Relaxed point defects in Mg6NiO8 (Fm-3m)

Each is one defect in a periodic cell, named by the atoms that it adds and removes. Nearby atoms may have rearranged, and its site needn't be the most stable one. Unless it was free, the lattice is the bulk crystal's, which may come from another functional.

In in place of one Ni atom (InMg36Ni5O48, charge -1), relaxed in r2SCAN:
90
Lattice="8.3274 -4.1637 4.1637 8.3274 4.1637 -4.1637 4.1637 8.3274 4.1637" pbc="T T T"
Mg 6.231 4.162 -2.068
Mg 10.424 4.163 -2.066
Mg 8.329 6.258 -2.068
O 10.419 6.251 -2.073
O 8.328 4.161 -2.036
O 8.328 1.885 0.007
Mg 2.099 2.094 -0.001
Mg 6.248 2.083 -0.002
Mg 10.407 2.085 -0.001
Mg 14.56 2.096 0
O 4.173 2.27 -0.001
O 12.485 2.283 0.004
Ni 4.165 4.161 -0.002
O 6.055 4.16 0.006
O 10.603 4.168 0.012
Ni 12.492 4.173 0.011
O 14.382 4.174 0.005
O 12.493 6.073 0.005
Mg 6.247 6.243 -0.001
Mg 10.406 6.243 -0.001
O 8.329 6.436 0.007
Ni 8.328 8.326 0
O 10.218 8.318 0
Mg 10.394 10.392 -0.002
O 12.492 10.36 -0.001
O 8.329 0.006 1.887
O 4.165 4.153 1.888
O 12.492 4.168 1.911
O 8.337 8.325 1.89
O 16.648 8.32 1.877
Mg 6.25 -0.002 2.086
Mg 10.408 -0.003 2.085
Mg 4.164 2.079 2.078
O 6.247 2.077 2.081
Mg 8.329 2.078 2.079
O 10.41 2.08 2.079
Mg 12.493 2.077 2.08
O 14.566 2.089 2.089
Mg 2.083 4.161 2.08
Mg 6.242 4.161 2.08
Mg 10.411 4.161 2.08
Mg 14.578 4.161 2.081
Mg 4.165 6.227 2.065
O 6.256 6.234 2.073
Mg 8.328 6.246 2.082
O 10.41 6.243 2.083
Mg 12.493 6.245 2.082
O 14.575 6.245 2.081
Mg 16.657 6.244 2.083
Mg 6.262 8.324 2.066
Mg 10.413 8.326 2.077
Mg 14.57 8.325 2.075
Mg 8.329 10.407 2.081
O 10.404 10.398 2.089
Mg 12.491 10.394 2.094
O 14.584 10.397 2.09
O 4.172 0.003 2.285
O 12.484 -0.002 2.271
O 8.329 4.155 2.251
O 16.655 4.17 2.273
O 12.492 8.317 2.275
O 10.218 4.155 4.15
O 8.328 -2.037 4.162
O 10.602 0.004 4.162
O 12.492 1.888 4.154
Mg 6.247 2.079 4.162
Mg 10.415 2.079 4.162
O 8.328 2.25 4.156
O 6.439 4.148 4.156
Ni 8.329 4.15 4.151
O 14.766 4.162 4.156
O 8.336 6.04 4.158
O 16.648 6.053 4.162
Mg 6.261 6.227 4.161
Mg 10.414 6.238 4.162
Mg 14.572 6.24 4.164
O 12.492 6.437 4.154
In 4.165 8.325 4.163
O 6.295 8.323 4.165
O 10.593 8.325 4.163
Ni 12.492 8.325 4.162
O 14.391 8.325 4.162
O 18.69 8.327 4.16
O 10.401 2.072 6.235
Mg 10.396 4.16 6.228
O 12.492 4.162 6.198
Mg 8.329 6.243 6.245
O 10.401 6.253 6.235
Mg 12.493 6.257 6.231
O 14.581 6.252 6.236

In in place of one Ni atom (InMg36Ni5O48, charge +1), loosely relaxed in r2SCAN:
90
Lattice="8.3274 -4.1637 4.1637 8.3274 4.1637 -4.1637 4.1637 8.3274 4.1637" pbc="T T T"
O 8.305 4.141 -2.074
Mg 6.213 4.164 -2.03
Mg 10.374 4.22 -1.99
Mg 8.379 6.212 -1.982
O 10.468 6.297 -2.03
Mg 10.434 8.347 -2.045
O 14.386 0.006 -0.001
O 1.733 0.552 -0.003
O 8.326 1.874 0.016
Mg 14.326 2.04 -0.008
Mg 6.277 2.075 0.011
Mg 10.371 2.103 -0.001
O 4.268 2.306 -0.002
O 12.392 2.284 -0.017
Mg 2.36 2.358 0
O 14.379 4.121 -0.009
Ni 4.216 4.212 -0.001
O 6.091 4.198 0.015
O 10.584 4.193 0.022
Ni 12.469 4.172 0.001
O 12.511 6.058 0.019
Mg 14.588 6.203 0.003
Mg 6.265 6.261 0.001
Mg 10.433 6.272 0.038
O 8.323 6.424 0.036
Ni 8.313 8.31 0.001
O 10.198 8.309 0.027
O 12.487 10.227 -0.003
Mg 10.321 10.317 0.001
O 8.343 -0.029 1.916
O 4.199 4.173 1.883
O 12.491 4.156 1.893
O 8.298 8.34 1.909
O 16.626 8.33 1.874
O 10.462 -2.027 2.028
Mg 10.424 0.034 2.041
O 14.617 2.075 2.017
O 14.545 10.455 2.015
O 6.27 -2.092 2.128
Mg 6.257 -0.014 2.087
Mg 4.203 2.091 2.12
O 6.263 2.06 2.089
Mg 8.333 2.065 2.093
O 10.403 2.097 2.078
Mg 12.464 2.099 2.087
Mg 6.265 4.134 2.07
Mg 14.588 4.149 2.061
Mg 10.393 4.174 2.083
O 10.405 6.249 2.098
Mg 12.498 6.231 2.087
O 14.584 6.223 2.072
Mg 16.655 6.23 2.068
O 6.239 6.295 2.142
Mg 8.32 6.258 2.103
Mg 10.401 8.317 2.105
Mg 14.567 8.292 2.084
O 10.409 10.403 2.077
Mg 12.477 10.354 2.127
O 4.142 0.008 2.254
O 12.502 0.031 2.278
O 16.672 4.131 2.256
O 8.318 4.162 2.258
O 12.492 8.306 2.288
O 12.531 1.925 4.146
O 14.754 4.154 4.128
O 16.638 6.03 4.14
Mg 14.594 6.26 4.13
O 12.503 6.422 4.144
O 14.391 8.344 4.139
O 8.88 -2.429 4.165
O 10.64 0.102 4.166
Mg 10.42 2.114 4.158
O 8.344 2.251 4.162
O 6.435 4.076 4.155
Ni 8.319 4.143 4.152
O 10.204 4.174 4.154
Mg 6.196 6.008 4.157
O 8.295 6.057 4.166
Mg 10.41 6.24 4.161
In 20.575 8.089 4.163
O 10.596 8.309 4.179
Ni 12.495 8.31 4.171
Mg 14.538 4.215 6.145
Mg 12.492 2.051 6.193
O 12.464 4.147 6.238
Mg 10.348 4.159 6.199
Mg 12.539 6.215 6.15
Mg 8.28 6.263 6.213
Mg 16.676 6.265 6.208
O 10.408 2.083 6.254

In in place of one Ni atom (InMg36Ni5O48, atomic moments summing to 0.9 μB), relaxed in r2SCAN:
90
Lattice="8.3274 -4.1637 4.1637 8.3274 4.1637 -4.1637 4.1637 8.3274 4.1637" pbc="T T T"
Mg 6.213 4.159 -2.051
O 8.325 4.159 -2.06
O 10.409 6.242 -2.084
Mg 10.437 4.16 -2.048
O 8.325 1.887 0.004
Mg 6.244 2.076 0.001
Mg 10.405 2.078 0.001
Mg 14.54 2.115 -0.003
O 4.17 2.266 -0.004
O 12.48 2.275 -0.001
O 6.052 4.159 0.005
O 10.597 4.164 0.009
Ni 12.489 4.169 0.006
O 14.38 4.172 0.001
O 12.488 6.066 0
Mg 10.407 6.242 0.001
O 8.324 6.432 0.005
O 10.216 8.313 -0.004
Mg 10.376 10.369 -0.004
O 12.489 10.379 -0.004
O 8.325 0.004 1.887
O 4.16 4.15 1.888
O 12.489 4.163 1.903
O 8.333 8.323 1.89
O 16.644 8.319 1.881
Mg 6.245 0 2.079
Mg 10.406 0 2.076
Mg 4.165 2.077 2.08
O 6.243 2.076 2.079
Mg 8.325 2.078 2.078
O 10.406 2.078 2.077
Mg 12.485 2.08 2.078
O 14.568 2.08 2.079
Mg 16.652 2.109 2.11
Mg 6.244 4.154 2.077
Mg 10.406 4.159 2.078
Mg 14.57 4.165 2.079
O 6.246 6.239 2.077
Mg 8.329 6.239 2.078
O 10.407 6.24 2.079
Mg 12.488 6.241 2.078
O 14.57 6.242 2.077
Mg 16.648 6.241 2.076
Mg 10.408 8.318 2.079
Mg 14.569 8.318 2.077
O 10.406 10.403 2.08
Mg 12.488 10.373 2.109
O 14.572 10.402 2.08
O 4.17 -0.002 2.275
O 12.48 -0.005 2.266
O 8.324 4.155 2.253
O 16.653 4.169 2.269
O 12.489 8.314 2.268
O 10.216 4.154 4.147
O 8.325 -2.061 4.16
Mg 10.437 -2.051 4.16
O 10.597 0.005 4.159
Ni 12.489 -0.005 4.16
O 12.49 1.887 4.15
Mg 6.243 2.077 4.16
Mg 10.407 2.076 4.154
Mg 14.57 2.077 4.16
O 8.326 2.253 4.156
O 6.434 4.146 4.155
Ni 8.325 4.149 4.15
O 14.761 4.16 4.15
Ni 16.652 4.159 4.16
O 8.333 6.044 4.156
O 16.644 6.053 4.16
Mg 6.274 6.203 4.159
Mg 10.408 6.24 4.155
Mg 14.57 6.243 4.155
O 12.488 6.431 4.151
O 6.266 8.321 4.161
O 10.59 8.322 4.16
Ni 12.489 8.323 4.16
O 14.387 8.323 4.159
O 18.711 8.324 4.158
Mg 10.407 -0.005 6.241
Mg 12.489 2.045 6.209
O 10.404 2.076 6.239
Mg 10.376 4.158 6.204
O 12.488 4.159 6.216
Mg 14.601 4.159 6.206
Mg 8.325 6.241 6.241
O 10.404 6.244 6.239
O 14.571 6.243 6.24
Mg 16.652 6.241 6.242
Mg 12.489 6.272 6.21
In 12.489 4.16 8.324

Fe in place of one Ni atom (FeMg36Ni5O48, atomic moments summing to 3.9 μB), loosely relaxed in r2SCAN:
90
Lattice="8.3274 -4.1637 4.1637 8.3274 4.1637 -4.1637 4.1637 8.3274 4.1637" pbc="T T T"
O 8.329 4.162 -2.235
Mg 8.329 2.079 -2.065
Mg 10.432 4.163 -2.088
Mg 8.329 6.245 -2.064
O 10.409 6.246 -2.082
O 8.328 1.893 0.003
Mg 2.115 2.066 0
Mg 6.248 2.081 0.001
Mg 10.41 2.082 0
Mg 14.543 2.067 0
O 4.174 2.269 0
O 12.483 2.271 0
Ni 4.164 4.162 0
O 6.06 4.163 -0.004
O 10.595 4.165 -0.004
Ni 12.493 4.166 0.003
O 14.393 4.156 0.002
O 12.494 6.065 0
Mg 6.247 6.243 -0.001
Mg 10.413 6.246 0.001
O 8.33 6.427 0.002
Ni 8.329 8.325 -0.002
O 10.227 8.332 -0.002
O 12.492 10.61 -0.001
O 8.329 -0.007 1.897
O 4.166 4.164 1.902
O 12.491 4.162 1.904
O 8.335 8.326 1.893
O 16.649 8.324 1.89
Mg 6.248 -0.002 2.083
Mg 10.41 -0.003 2.081
Mg 14.553 -0.001 2.074
Mg 4.169 2.083 2.085
O 6.248 2.079 2.081
Mg 8.328 2.079 2.082
O 10.409 2.078 2.08
Mg 12.488 2.082 2.083
O 14.576 2.081 2.081
Mg 2.083 4.161 2.081
Mg 6.248 4.161 2.08
Mg 10.411 4.161 2.081
Mg 14.573 4.162 2.081
O 6.245 6.242 2.08
Mg 8.332 6.241 2.079
O 10.412 6.244 2.081
Mg 12.493 6.243 2.079
O 14.573 6.244 2.08
Mg 16.652 6.24 2.077
Mg 6.268 8.324 2.088
Mg 10.411 8.325 2.08
Mg 14.574 8.325 2.078
Mg 8.329 10.407 2.081
O 10.413 10.407 2.079
O 14.571 10.407 2.08
O 4.172 -0.001 2.271
O 12.486 -0.003 2.269
O 8.33 4.161 2.257
O 16.655 4.158 2.259
O 12.492 8.329 2.265
O 8.329 -2.287 4.163
O 10.593 -0.009 4.164
O 12.491 1.896 4.16
Mg 6.247 2.079 4.162
Mg 10.408 2.077 4.16
O 8.327 2.258 4.162
O 6.428 4.167 4.16
Ni 8.327 4.157 4.157
O 10.225 4.157 4.165
O 14.761 4.159 4.165
O 8.338 6.051 4.162
O 16.646 6.054 4.162
Mg 10.411 6.24 4.161
Mg 14.573 6.242 4.16
Mg 6.278 6.256 4.161
Mg 18.706 6.258 4.161
O 12.492 6.43 4.159
Fe 4.165 8.325 4.163
O 6.18 8.324 4.163
O 10.595 8.325 4.163
Ni 12.492 8.325 4.163
O 14.389 8.325 4.162
O 18.805 8.326 4.162
O 10.411 2.077 6.244
Mg 12.492 2.077 6.226
Mg 10.389 4.16 6.25
Mg 8.329 6.243 6.245
O 10.413 6.243 6.246
Mg 12.492 6.243 6.227
O 14.571 6.243 6.245
O 12.491 4.161 6.397

Fe in place of one Ni atom (FeMg36Ni5O48, charge -1, atomic moments summing to 4.8 μB), relaxed in r2SCAN:
90
Lattice="8.3274 -4.1637 4.1637 8.3274 4.1637 -4.1637 4.1637 8.3274 4.1637" pbc="T T T"
O 8.328 4.161 -2.167
Mg 10.409 4.162 -2.085
Mg 8.328 6.244 -2.085
O 10.416 6.248 -2.078
O 8.328 1.892 0.002
Mg 2.082 2.078 -0.001
Mg 6.247 2.083 -0.004
Mg 10.408 2.084 -0.003
Mg 14.576 2.079 -0.001
O 4.168 2.264 -0.001
O 12.49 2.27 0.001
Ni 4.166 4.163 -0.002
O 6.063 4.16 0.001
O 10.592 4.164 0.004
Ni 12.49 4.165 0.001
O 14.389 4.166 0.002
O 12.493 6.067 0.002
Mg 6.247 6.243 -0.001
Mg 10.405 6.242 -0.005
O 8.329 6.428 0.002
Ni 8.327 8.325 0
O 10.225 8.322 -0.001
Mg 10.411 10.408 -0.001
O 12.492 10.486 -0.001
O 8.328 0.001 1.893
O 4.165 4.157 1.896
O 12.492 4.164 1.905
O 8.332 8.324 1.898
O 16.653 8.323 1.891
Mg 8.33 -2.086 2.085
Mg 6.248 -0.003 2.086
Mg 10.41 -0.004 2.085
Mg 14.573 -0.002 2.078
Mg 4.162 2.079 2.078
O 6.247 2.079 2.081
Mg 8.329 2.079 2.08
O 10.41 2.08 2.08
Mg 12.495 2.077 2.08
O 14.568 2.086 2.085
Mg 2.083 4.162 2.081
Mg 6.242 4.165 2.082
Mg 10.411 4.161 2.081
Mg 14.579 4.159 2.08
Mg 4.165 6.242 2.083
O 6.253 6.238 2.077
Mg 8.326 6.246 2.082
O 10.411 6.243 2.081
Mg 12.492 6.243 2.081
O 14.574 6.244 2.08
Mg 16.659 6.243 2.084
Mg 6.248 8.325 2.083
Mg 10.411 8.327 2.076
Mg 14.573 8.327 2.076
Mg 8.329 10.406 2.08
O 10.407 10.401 2.086
Mg 12.492 10.408 2.076
O 14.58 10.401 2.087
O 4.167 0 2.269
O 12.489 -0.002 2.263
O 8.329 4.158 2.256
O 16.655 4.165 2.266
O 12.492 8.32 2.269
O 8.329 -2.163 4.163
O 10.596 0 4.162
O 12.492 1.896 4.16
Mg 6.247 2.079 4.162
Mg 10.415 2.081 4.166
O 8.328 2.256 4.16
O 6.431 4.156 4.16
Ni 8.33 4.159 4.159
O 10.228 4.158 4.158
O 14.758 4.162 4.16
O 8.331 6.053 4.161
O 16.653 6.059 4.162
Mg 6.244 6.244 4.163
Mg 10.413 6.238 4.164
Mg 14.573 6.238 4.165
O 12.492 6.432 4.159
Fe 4.165 8.325 4.163
O 6.167 8.324 4.164
O 10.593 8.324 4.163
Ni 12.492 8.326 4.163
O 14.392 8.325 4.162
O 18.818 8.326 4.162
O 10.405 2.076 6.24
Mg 10.412 4.161 6.247
Mg 8.329 6.243 6.244
O 14.578 6.249 6.239
O 10.405 6.25 6.238
O 12.493 4.161 6.329
